Relaxed structures: Ru(0001) on ScPO4(100) (zircon structure)

The metal film is strained to fit the substrate, and the learned potential PET-MAD placed it. DFT then relaxed the substrate's upper half and the film's two nearest planes, with the rest of the film rigid.

The strained film alone (48 Ru atoms), relaxed in r2SCAN+rVV10:
48
Lattice="5.7897 0 0 0 13.1301 0 0 0 28.4182" pbc="T T F"
Ru 0.076 1.725 16.517
Ru 2.751 1.707 16.492
Ru 1.548 3.949 16.478
Ru 4.285 3.859 16.536
Ru 5.751 6.042 16.524
Ru 2.955 6.146 16.492
Ru 1.392 8.301 16.517
Ru 4.496 8.267 16.49
Ru 2.978 10.428 16.533
Ru 5.675 10.515 16.481
Ru 1.496 12.593 16.532
Ru 4.297 12.722 16.491
Ru 4.327 1.089 18.544
Ru 0.066 3.257 18.546
Ru 4.298 5.409 18.55
Ru 2.921 7.648 18.545
Ru 1.397 9.827 18.543
Ru 1.456 1.015 18.556
Ru 2.837 3.224 18.557
Ru 1.504 5.444 18.55
Ru 0.005 7.585 18.553
Ru 4.404 9.784 18.56
Ru 2.959 11.975 18.551
Ru 5.735 12.008 18.551
Ru 0.006 1.712 20.677
Ru 2.901 1.712 20.677
Ru 1.454 3.901 20.677
Ru 4.348 3.901 20.677
Ru 0.006 6.089 20.677
Ru 2.901 6.089 20.677
Ru 1.454 8.278 20.677
Ru 4.348 8.278 20.677
Ru 0.006 10.466 20.677
Ru 2.901 10.466 20.677
Ru 1.454 12.654 20.677
Ru 4.348 12.654 20.677
Ru 1.454 0.983 22.805
Ru 4.348 0.983 22.805
Ru 0.006 3.171 22.805
Ru 2.901 3.171 22.805
Ru 1.454 5.36 22.805
Ru 4.348 5.36 22.805
Ru 0.006 7.548 22.805
Ru 2.901 7.548 22.805
Ru 1.454 9.736 22.805
Ru 4.348 9.736 22.805
Ru 0.006 11.925 22.805
Ru 2.901 11.925 22.805

The substrate's slab alone (48 O, 12 P and 12 Sc atoms), relaxed in r2SCAN+rVV10:
72
Lattice="5.7897 0 0 0 13.1301 0 0 0 28.4182" pbc="T T F"
O 3.948 0.001 5.501
O 3.288 3.282 5.5
O 3.948 6.566 5.501
O 3.288 9.847 5.5
P 2.901 0 6.591
O 1.878 1.169 6.576
O 5.36 2.115 6.573
P 4.336 3.283 6.59
O 5.359 4.452 6.573
O 1.876 5.397 6.571
P 2.901 6.565 6.591
O 1.878 7.734 6.576
O 5.36 8.68 6.573
P 4.336 9.848 6.59
O 5.359 11.017 6.573
O 1.876 11.962 6.571
Sc 5.697 0 6.744
Sc 1.54 3.284 6.745
Sc 5.697 6.565 6.744
Sc 1.54 9.849 6.745
O 3.431 3.284 7.872
O 3.805 6.563 7.872
O 3.431 9.849 7.872
O 3.805 13.128 7.872
O 0.467 -0.001 8.785
O 0.98 3.283 8.785
O 0.467 6.564 8.785
O 0.98 9.848 8.785
P 1.447 0 9.971
Sc 4.342 0 9.971
O 2.422 1.187 9.971
O 4.815 2.095 9.971
P 0 3.283 9.971
Sc 2.895 3.283 9.971
O 4.815 4.47 9.971
O 2.422 5.378 9.971
P 1.447 6.565 9.971
Sc 4.342 6.565 9.971
O 2.422 7.752 9.971
O 4.815 8.66 9.971
P 0 9.847 9.971
Sc 2.895 9.847 9.971
O 4.815 11.035 9.971
O 2.422 11.943 9.971
O 0.466 0 11.158
O 0.981 3.283 11.157
O 0.466 6.565 11.158
O 0.981 9.848 11.157
O 3.432 3.284 12.069
O 3.805 6.562 12.068
O 3.432 9.849 12.069
O 3.805 13.127 12.068
Sc 5.698 -0.001 13.2
Sc 1.543 3.283 13.199
Sc 5.698 6.564 13.2
Sc 1.543 9.848 13.199
P 2.901 -0.001 13.35
O 1.88 1.169 13.364
O 5.36 2.113 13.367
P 4.337 3.282 13.351
O 5.36 4.45 13.369
O 1.876 5.397 13.369
P 2.901 6.564 13.35
O 1.88 7.734 13.364
O 5.36 8.678 13.367
P 4.337 9.847 13.351
O 5.36 11.015 13.369
O 1.876 11.962 13.369
O 3.949 -0.001 14.44
O 3.29 3.28 14.441
O 3.949 6.564 14.44
O 3.29 9.845 14.441

The strained film alone (48 Ru atoms), relaxed in r2SCAN+rVV10:
48
Lattice="5.7897 0 0 0 13.1301 0 0 0 28.4182" pbc="T T F"
Ru 0.236 1.691 16.75
Ru 3.131 1.691 16.75
Ru 1.684 3.88 16.75
Ru 4.578 3.88 16.75
Ru 0.236 6.068 16.75
Ru 3.131 6.068 16.75
Ru 1.684 8.256 16.75
Ru 4.578 8.256 16.75
Ru 0.236 10.445 16.75
Ru 3.131 10.445 16.75
Ru 1.684 12.633 16.75
Ru 4.578 12.633 16.75
Ru 1.684 1.016 18.792
Ru 4.579 1.016 18.792
Ru 0.237 3.204 18.792
Ru 3.132 3.204 18.792
Ru 1.684 5.393 18.792
Ru 4.579 5.393 18.792
Ru 0.237 7.581 18.792
Ru 3.132 7.581 18.792
Ru 1.684 9.769 18.792
Ru 4.579 9.769 18.792
Ru 0.237 11.958 18.792
Ru 3.132 11.958 18.792
Ru 0.237 1.676 20.916
Ru 3.132 1.676 20.916
Ru 1.685 3.864 20.916
Ru 4.58 3.864 20.916
Ru 0.237 6.053 20.916
Ru 3.132 6.053 20.916
Ru 1.685 8.241 20.916
Ru 4.58 8.241 20.916
Ru 0.237 10.429 20.916
Ru 3.132 10.429 20.916
Ru 1.685 12.618 20.916
Ru 4.58 12.618 20.916
Ru 1.685 0.947 23.044
Ru 4.58 0.947 23.044
Ru 0.237 3.135 23.044
Ru 3.132 3.135 23.044
Ru 1.685 5.323 23.044
Ru 4.58 5.323 23.044
Ru 0.237 7.511 23.044
Ru 3.132 7.511 23.044
Ru 1.685 9.7 23.044
Ru 4.58 9.7 23.044
Ru 0.237 11.888 23.044
Ru 3.132 11.888 23.044
